Relaxed structures: amorphous W34Ti27Zr24Si15

A learned potential made each cell by melting and quenching, and DFT then relaxed it at 0 K.

A cell of the glass, with its volume free (15 Si, 27 Ti, 34 W and 24 Zr atoms), relaxed in r2SCAN:
100
Lattice="12.0938 0 0 0 12.0938 0 0 0 12.0938" pbc="T T T"
Ti 10.187 1.028 0.145
Si 8.823 10.965 0.127
W 6.709 4.35 0.545
Zr 3.847 5.941 0.501
Zr 3.776 0.315 0.629
Zr 7.078 1.523 0.609
W 11.427 3.481 0.636
Ti 2.141 2.946 0.722
W 6.776 7.155 0.74
W 4.095 8.852 0.68
Zr 6.293 10.562 0.905
W 0.627 5.586 1.278
Zr 9.195 5.749 1.261
W 11.024 10.7 1.36
Ti 1.794 10.529 1.493
Ti 0.438 0.929 1.604
W 8.571 8.993 1.678
W 11.1 8.179 2.011
W 9.576 2.924 2.368
Zr 4.373 3.022 2.478
Zr 2.158 7.727 2.456
W 8.524 11.999 2.499
Si 2.6 4.96 2.722
W 5.473 8.179 2.813
Si 7.058 3.083 2.998
Ti 0.651 3.31 3.086
Zr 5.969 5.541 3.051
W 2.629 0.98 3.215
W 10.971 5.852 3.278
Zr 4.205 10.526 3.304
Zr 5.899 0.682 3.363
Si 7.16 9.982 3.561
Ti 10.566 0.95 3.838
Ti 8.419 7.45 3.852
Ti 9.758 10.288 3.937
Ti 1.032 11.162 3.888
W 8.41 4.786 4.441
W 1.022 5.864 4.615
Zr 11.983 8.633 4.632
W 10.739 3.66 4.732
W 3.608 6.195 4.766
W 8.356 1.982 4.946
Ti 2.877 8.949 5.027
W 2.456 3.754 5.13
Zr 0.861 1.52 5.428
Ti 5.862 8.882 5.528
Ti 6.995 11.601 5.512
Zr 5.703 3.14 5.596
Ti 6.135 6.138 5.701
Si 11.375 11.302 5.731
Zr 3.759 0.401 5.839
Ti 10.467 6.536 5.829
W 8.476 9.188 5.96
W 1.569 10.7 6.604
Si 10.323 2.042 6.672
Si 4.08 7.529 6.851
Ti 8.97 4.259 7.043
Zr 1.314 7.64 7.03
Ti 8.159 6.823 7.055
Zr 0.131 3.975 7.344
Zr 9.146 11.766 7.315
Ti 10.995 9.354 7.359
W 7.625 2.128 7.499
Ti 4.203 9.99 7.477
Zr 3.622 5.003 7.569
Ti 2.353 2.155 7.9
Si 6.449 4.637 7.984
W 7.139 9.948 8.021
Ti 5.868 0.212 8.078
Zr 12.085 0.363 8.243
W 10.547 6.143 8.33
Ti 6.002 7.523 8.5
W 4.748 2.63 8.783
Si 0.983 5.883 8.952
Ti 9.09 8.412 9.002
W 3.313 11.856 9.062
W 1.281 10.033 9.151
Zr 9.848 2.436 9.391
Zr 3.036 7.736 9.651
W 11.839 7.968 9.652
W 7.027 2.791 10.019
Ti 5.282 10.192 10.046
Zr 8.14 5.735 10.141
Ti 7.816 11.86 10.063
W 5.281 5.193 10.198
Zr 2.468 4.292 10.321
Zr 10.637 10.663 10.251
Si 2.762 1.679 10.526
Si 5.452 0.72 10.587
Ti 0.255 2.17 10.619
Ti 11.088 5.189 10.716
Si 5.368 7.661 10.89
W 7.576 9.064 10.93
Si 2.902 10.243 11.121
Si 1.279 6.549 11.264
W 0.991 11.864 11.336
W 4.681 2.994 11.628
W 10.008 8.106 11.692
Si 8.972 3.516 11.775
Ti 0.719 8.952 11.86

A cell of the glass, with its volume free (15 Si, 27 Ti, 34 W and 24 Zr atoms), relaxed in r2SCAN:
100
Lattice="12.1127 0 0 0 12.1127 0 0 0 12.1127" pbc="T T T"
Zr 5.931 5.858 0.003
Zr 0.835 0.922 0.256
Ti 2.411 10.516 0.281
Ti 11.601 9.996 0.57
Si 3.246 6.069 0.678
W 5.014 11.633 0.781
Zr 5.814 2.607 0.94
Ti 2.757 3.426 0.953
Zr 4.957 8.562 1.116
Zr 8.228 7.95 1.251
Si 12.042 3.439 1.449
W 7.643 0.589 1.515
Ti 1.91 8.177 1.71
Ti 9.114 2.79 1.884
Zr 10.133 5.396 1.854
Ti 9.273 10.589 1.903
W 3.118 0.702 1.953
Ti 11.738 7.634 2.088
Si 6.723 10.386 2.127
Zr 10.936 0.876 2.212
W 7.435 4.725 2.471
W 4.672 5.031 2.489
Zr 1.558 5.281 2.883
Si 6.33 6.867 2.984
W 1.31 2.07 3.083
Ti 0.672 10.81 3.062
Zr 3.467 10.073 3.318
Ti 5.359 0.338 3.371
W 3.888 2.897 3.6
W 6.833 2.419 3.817
Ti 9.894 8.632 3.914
W 11.256 3.32 3.957
W 4.006 7.193 4.069
Si 10.36 11.185 4.123
W 7.858 11.505 4.15
Si 11.124 5.961 4.35
Zr 6.388 9.094 4.327
W 9.374 1.499 4.431
W 8.951 4.206 4.631
W 8.363 6.704 4.559
Zr 1.196 7.79 4.809
Zr 2.787 0.603 5.074
W 12.077 0.645 5.089
Ti 6.363 4.695 5.097
W 3.773 4.876 5.276
Si 1.649 10.391 5.64
Zr 1.288 3.701 5.662
W 3.889 9.047 5.887
W 11.332 9.863 5.919
Ti 4.81 2.322 6.074
Zr 6.091 11.679 6.223
Ti 8.281 9.341 6.321
Ti 6.159 7.043 6.367
Ti 10.328 7.408 6.462
Ti 9.459 11.876 6.498
Ti 10.591 4.685 6.753
Ti 10.964 2.147 6.951
Zr 7.761 2.439 7.051
Si 0.521 6.183 7.108
Zr 3.36 6.62 7.396
Si 3.086 3.843 7.622
W 5.506 4.407 7.634
W 8.094 5.41 7.647
W 0.194 11.756 7.573
Zr 3.431 11.274 7.706
Ti 1.797 1.732 7.8
Zr 1.073 8.713 7.85
Ti 5.37 9.028 8.076
W 10.341 9.679 8.279
W 8.142 7.995 8.546
W 0.471 4.095 8.685
Ti 4.764 1.714 8.793
W 9.742 0.349 8.894
W 9.58 3.644 9.022
Zr 7.444 11.003 8.991
W 5.889 6.432 9.191
Zr 10.864 6.552 9.209
Si 1.478 6.427 9.418
W 11.736 1.633 9.647
Ti 6.704 3.733 9.899
Si 2.357 9.949 9.883
W 2.075 0.295 9.973
W 12.039 10.854 10.145
Zr 3.678 4.559 10.188
Ti 4.716 10.814 10.438
Ti 8.419 6.224 10.539
Zr 3.537 7.712 10.601
Si 1.548 2.919 10.695
W 6.556 8.473 10.665
Ti 9.522 9.197 10.736
Si 6.268 0.786 10.939
Ti 8.55 2.01 10.869
W 0.47 8.419 10.853
W 3.775 1.441 11.426
W 10.825 3.472 11.364
Zr 9.892 12.089 11.633
Zr 0.75 5.588 11.87
Si 10.574 7.182 11.914
Ti 7.351 10.635 11.857
Si 8.188 4.205 12.111

A cell of the glass, with its volume free (15 Si, 27 Ti, 34 W and 24 Zr atoms), relaxed in r2SCAN:
100
Lattice="12.0841 0 0 0 12.0841 0 0 0 12.0841" pbc="T T T"
Zr 3.675 6.024 0.092
Zr 8.679 2.354 0.196
Zr 0.409 6.009 0.246
W 7.05 6.13 0.472
W 7.115 11.998 0.516
W 1.756 1.096 0.641
Zr 7.913 9.128 0.764
W 9.616 11.824 1.079
W 0.568 8.817 1.237
Ti 12.014 11.368 1.406
W 5.925 1.893 1.471
Si 10.413 7.487 1.506
Ti 5.196 9.918 1.473
Ti 9.894 4.95 1.697
Zr 11.74 2.342 1.939
W 2.651 10.816 1.968
W 7.321 4.26 2.286
Ti 4.709 4.418 2.33
W 5.594 7.241 2.315
Ti 2.479 7.791 2.342
W 3.332 1.809 2.603
Zr 1.655 4.485 2.605
Ti 8.357 7.012 2.995
W 5.185 11.879 3.093
Zr 9.058 2.277 3.208
Zr 10.018 9.536 3.151
Ti 7.838 11.655 3.202
Si 1.279 0.389 3.279
Si 6.954 9.316 3.392
W 0.992 9.981 3.814
Zr 11.582 6.936 3.916
Ti 4.094 9.13 3.892
Ti 5.842 2.339 4.038
Si 11.213 4.155 4.13
Ti 3.535 6.259 4.131
Ti 10.911 11.976 4.055
W 8.655 5.105 4.524
W 1.102 2.417 4.593
W 3.445 3.573 4.702
W 5.902 4.993 4.733
W 6.499 7.501 5.033
Ti 3.539 0.58 5.179
Si 1.763 7.94 5.247
Si 8.977 0.687 5.34
Ti 5.716 10.141 5.595
Ti 6.456 0.359 5.678
W 8.619 10.241 5.717
W 7.948 3.037 5.792
W 11.413 9.457 5.827
W 0.784 0.063 5.917
Ti 9.28 7.526 5.933
Zr 1.107 5.205 6.012
Ti 11.029 2.098 6.244
Ti 2.788 10.101 6.219
Ti 4.335 7.476 6.421
Zr 5.338 2.617 6.905
Si 3.934 4.949 6.89
Zr 9.953 4.721 6.967
Ti 6.907 5.59 7.197
Zr 2.328 2.608 7.268
W 10.385 11.766 7.308
W 11.641 7.317 7.463
W 8.053 0.993 7.624
W 7.026 8.145 7.57
Si 2.423 12.074 7.707
Ti 2.204 8.073 7.914
Si 4.757 9.493 7.897
Ti 7.223 10.66 7.982
W 4.859 12.031 7.989
Si 0.04 3.543 8.197
Ti 0.565 10.276 8.161
Si 7.513 3.367 8.325
Si 9.125 6.699 8.485
Zr 9.854 9.241 8.577
W 0.379 0.944 8.81
Zr 2.119 5.363 9.216
Zr 9.93 2.276 9.308
Zr 4.72 7.261 9.436
W 2.949 10.288 9.412
Zr 4.898 4.144 9.495
W 11.308 5.485 9.542
W 3.236 1.383 9.686
Zr 6.395 1.55 10.171
W 7.514 7.837 10.194
Zr 0.67 8.237 10.227
W 11.019 11.343 10.199
Zr 8.278 4.85 10.313
Zr 5.815 10.244 10.425
Ti 8.559 11.411 10.394
Ti 0.973 3.024 10.649
Ti 9.863 7.035 11.117
Ti 1.296 11.115 11.113
Si 11.333 1.273 11.6
W 10.796 3.914 11.554
Ti 3.119 8.958 11.801
Si 5.548 8.018 11.899
W 10.569 9.475 11.942
Zr 3.515 3.094 12.02
Si 6.111 3.892 12.013
Zr 4.133 12.08 11.964

A cell of the glass, with its volume free (15 Si, 27 Ti, 34 W and 24 Zr atoms), relaxed in r2SCAN:
100
Lattice="12.1 0 0 0 12.1 0 0 0 12.1" pbc="T T T"
Ti 8.593 3.243 0.05
Zr 9.175 6.44 0.013
Zr 6.128 1.435 0.271
W 6.664 10.655 0.403
Si 11.874 6.674 0.534
W 4.342 6.232 0.643
Zr 1.526 8.729 0.71
W 2.024 11.465 0.674
Ti 9.032 11.868 0.651
W 10.773 9.065 0.977
W 2.946 3.842 1.085
Si 5.556 3.934 1.135
Ti 4.46 9.081 1.081
Zr 11.792 4.068 1.327
Ti 8.238 8.96 1.606
Si 1.396 1.744 1.689
W 4.433 11.558 1.866
Si 10.09 1.809 1.974
Si 9.116 4.615 2.162
Zr 6.841 6.212 2.216
Zr 11.823 11.48 2.178
W 1.889 6.298 2.282
W 6.964 11.833 2.836
Zr 10.384 6.797 2.857
Zr 7.477 2.636 2.963
Zr 4.464 1.974 3.078
Si 4.303 7.362 3.092
Ti 4.431 4.852 3.249
Ti 6.019 9.335 3.217
W 1.597 3.859 3.29
Zr 2.677 9.565 3.537
Zr 9.754 9.957 3.585
W 12.006 1.686 3.855
Ti 0.242 8.485 3.897
Ti 2.173 0.402 3.996
Ti 10.293 3.564 4.203
W 9.321 0.676 4.265
Ti 7.928 7.756 4.317
Ti 4.71 11.309 4.58
W 8.109 5.066 4.673
W 0.103 5.642 4.677
W 2.548 6.61 4.812
W 6.656 0.846 5.245
W 5.688 6.262 5.239
W 5.757 3.53 5.45
Ti 3.126 3.809 5.382
Ti 4.391 8.65 5.649
Zr 11.745 11.099 5.581
Ti 10.454 7.547 5.713
Zr 7.662 10.171 5.677
W 0.598 3.281 5.77
W 8.337 2.754 6.032
W 4.101 1.255 6.075
W 2.624 10.746 6.183
Ti 10.721 1.779 6.455
W 1.335 8.235 6.462
Si 8.084 6.679 6.598
Ti 1.466 0.995 6.789
Ti 9.992 4.715 7.13
Ti 0.813 5.505 7.186
W 8.679 0.063 7.323
Zr 3.708 6.213 7.311
W 6.084 8.012 7.508
W 6.45 1.849 7.72
Zr 5.379 11.218 7.669
Zr 3.397 3.168 8
Zr 6.7 4.727 7.993
Si 11.124 7.06 8.168
Zr 10.399 9.697 8.196
Ti 1.048 10.374 8.174
Si 7.75 9.993 8.438
W 11.537 0.32 8.54
Ti 3.646 9.029 8.454
W 0.274 2.819 8.554
Zr 9.305 2.29 8.953
Zr 8.325 7.271 9.23
Si 2.11 5.045 9.327
Zr 1.401 7.674 9.434
W 4.617 1.464 9.606
Ti 1.957 0.52 9.653
Ti 4.996 6.566 9.756
Si 8.804 4.691 9.912
Ti 7.144 0.042 9.968
W 6.009 9.286 10.022
Si 6.761 2.84 10.077
Si 9.655 11.869 10.075
Zr 11.451 5.036 10.171
Si 2.034 10.117 10.505
W 11.067 8.045 10.591
W 1.654 3.106 10.841
Ti 4.344 3.964 10.756
Zr 4.394 11.265 10.935
Si 3.618 8.196 11.004
Ti 8.8 9.508 11.003
Ti 11.697 10.615 10.955
W 6.676 5.165 11.216
Zr 11.577 1.457 11.496
W 2.013 5.849 11.665
W 6.602 7.755 11.966
Ti 3.259 1.453 12.061

A cell of the glass, with its volume free (15 Si, 27 Ti, 34 W and 24 Zr atoms), relaxed in r2SCAN:
100
Lattice="12.106 0 0 0 12.106 0 0 0 12.106" pbc="T T T"
Ti 1.95 5.255 0.239
Zr 1.092 0.265 0.37
W 8.131 3.865 0.435
Si 12.018 7.003 0.355
W 11.419 9.469 0.554
W 6.381 5.856 0.744
Si 4.306 0.387 0.867
Zr 10.935 4.61 0.923
Zr 7.286 0.991 1.183
Zr 2.776 2.594 1.231
Ti 8.828 9.979 1.171
W 6.018 10.473 1.329
Zr 4.335 7.861 1.459
Ti 10.374 0.098 1.578
W 7.35 8.08 2.127
W 4.221 4.923 2.21
W 0.093 2.734 2.368
W 10.452 7.245 2.447
W 0.997 8.545 2.429
Zr 3.007 10.48 2.432
W 6.429 3.532 2.525
Si 0.325 10.964 2.53
Ti 9.143 2.59 2.742
Ti 8.468 5.448 2.692
Zr 1.365 5.905 2.896
W 5.151 0.016 3.296
W 10.436 9.631 3.35
Si 10.993 4.934 3.547
Si 2.358 3.662 3.61
W 6.001 6.229 3.581
Ti 7.996 11.088 3.633
Zr 1.542 1.044 3.87
Si 7.127 1.42 3.972
Ti 10.822 0.015 4.127
Ti 5.623 9.623 4.069
Ti 3.134 7.986 4.224
Zr 4.528 2.444 4.326
W 10.737 2.621 4.62
Ti 8.189 7.905 4.615
Ti 1.084 10.187 4.848
Zr 11.595 7.374 5.015
W 7.437 3.612 5.151
W 3.434 11.671 5.31
Ti 3.915 5.133 5.393
W 9.315 5.364 5.393
Zr 0.631 4.053 5.636
Si 5.39 7.549 5.559
Si 7.826 10.204 6.024
Zr 8.86 0.849 6.141
W 1.852 6.648 6.065
Zr 5.911 0.328 6.234
Zr 10.596 10.188 6.165
Ti 3.969 9.496 6.453
Zr 12.04 0.969 6.634
Si 5.441 3.26 6.714
Ti 6.592 5.769 6.864
Ti 9.078 7.854 6.99
W 10.168 3.324 7.131
Zr 2.949 2.115 7.369
Ti 3.952 7.024 7.586
Ti 6.378 8.845 7.597
Zr 1.332 8.914 7.552
W 2.03 11.604 7.612
Si 8.795 5.33 7.936
Zr 11.455 6.027 7.859
W 7.673 2.955 7.973
W 2.156 4.956 8.018
Ti 8.893 10.369 8.615
Si 11.672 10.968 8.578
Si 7.34 0.398 8.691
W 0.233 3.246 8.693
W 4.682 4.624 8.685
Zr 4.563 11.133 8.717
Ti 9.963 1.16 8.993
W 5.319 2.081 9.114
Si 5.905 6.955 9.194
Ti 8.461 7.41 9.302
W 0.761 0.933 9.687
W 3.963 8.609 9.717
Ti 1.983 6.956 9.767
Zr 11.441 8.359 9.863
Zr 9.861 4.081 10.052
Ti 2.678 3.483 10.198
Ti 6.977 4.882 10.152
Ti 1.546 10.44 10.213
W 0.186 5.376 10.431
W 3.309 0.806 10.502
W 7.693 2.156 10.545
Si 9.265 9.288 10.916
W 5.866 0.055 10.995
Ti 10.892 11.346 10.969
W 8.355 11.661 11.05
Ti 4.349 6.126 11.088
Zr 6.573 8.698 11.27
Si 0.508 2.968 11.53
W 3.884 10.299 11.66
Ti 10.181 1.799 11.844
Zr 5.194 3.181 11.851
Zr 9.191 6.858 12.076
W 1.992 8.438 12.075

A cell of the glass, with its volume free (15 Si, 27 Ti, 34 W and 24 Zr atoms), relaxed in r2SCAN:
100
Lattice="12.08 0 0 0 12.08 0 0 0 12.08" pbc="T T T"
Si 4.471 7.537 0.317
W 5.14 10.19 0.338
Ti 2.435 1.264 0.395
W 8.98 7.555 0.429
W 6.411 5.711 0.485
W 4.994 3.18 0.626
Ti 9.375 0.227 0.685
W 10.129 3.033 0.736
Ti 11.138 5.443 0.705
W 7.557 3.026 0.953
W 11.687 7.957 1.069
Si 0.108 1.635 1.283
Zr 2.091 3.77 1.277
W 4.864 0.667 1.584
Si 8.662 5.324 1.577
Zr 2.56 8.787 1.63
Zr 0.277 10.988 1.736
Zr 6.304 8.235 2.143
Si 6.912 11.037 2.063
Zr 4.087 5.742 2.263
Si 2.882 11.412 2.271
Zr 9.509 9.543 2.431
W 11.876 3.773 2.764
Ti 1.069 6.261 2.89
Ti 6.638 4.356 3.058
Zr 10.362 1.334 3.264
Ti 4.381 2.907 3.296
W 10.608 6.639 3.325
Zr 7.16 1.305 3.423
Si 0.228 8.728 3.393
W 4.773 10.126 3.399
Ti 9.443 4.141 3.599
Zr 1.579 1.425 3.65
Ti 8.038 6.781 3.788
Si 2.239 4.248 4.017
Zr 3.061 7.85 4.504
W 1.828 10.505 4.53
W 11.123 10.791 4.55
Zr 4.309 0.487 4.733
Zr 7.505 10.004 4.667
Si 5.767 8.021 5.087
W 9.965 8.539 5.124
Si 9.037 0.13 5.314
Ti 11.905 4.144 5.392
Si 7.632 4.822 5.406
Zr 5.013 5.348 5.355
W 9.09 2.695 5.661
Ti 0.216 7.544 5.745
Ti 6.034 2.741 5.758
Zr 11.671 1.135 5.929
W 3.124 2.773 5.915
W 9.876 5.79 5.961
W 4.532 10.17 5.976
Zr 2.156 5.659 6.481
W 7.884 7.427 6.652
Ti 2.17 0.099 6.807
Zr 6.659 12.062 6.794
W 2.337 9.131 6.948
W 12.016 10.241 6.909
Ti 9.11 10.3 7.252
Ti 4.317 7.355 7.388
W 10.523 7.996 7.699
W 6.309 9.146 7.711
Ti 9.091 1.07 7.752
Si 10.823 2.914 7.814
Ti 1.49 2.946 7.924
Zr 7.82 3.842 7.942
W 4.397 4.274 8.033
W 4.407 1.661 8.073
Zr 11.671 5.372 8.376
W 11.677 0.491 8.515
Si 9.062 6.176 8.507
Ti 4.036 10.999 8.495
W 0.911 7.986 8.745
Ti 6.406 6.359 8.872
W 2.454 5.614 9.094
Si 10.873 10.033 9.237
W 1.441 10.526 9.201
Si 6.919 1.192 9.298
Ti 8.519 8.599 9.485
W 2.217 0.894 9.592
Ti 6.328 10.673 9.856
W 8.926 11.546 10.017
Zr 3.608 8.543 10.065
Zr 9.288 2.271 10.322
Ti 6.115 3.439 10.328
Ti 3.187 3.255 10.414
Ti 11.023 7.355 10.47
Ti 4.669 0.874 10.774
Zr 0.275 3.173 10.795
Ti 4.481 5.593 10.757
Zr 8.622 5.194 10.92
W 6.464 7.995 11.005
Zr 11.855 0.058 11.114
Si 0.954 9.145 11.36
W 2.82 10.973 11.535
Zr 1.687 6.363 11.605
Ti 10.388 9.792 11.755
Ti 6.922 0.625 11.936
W 7.831 9.995 12.017
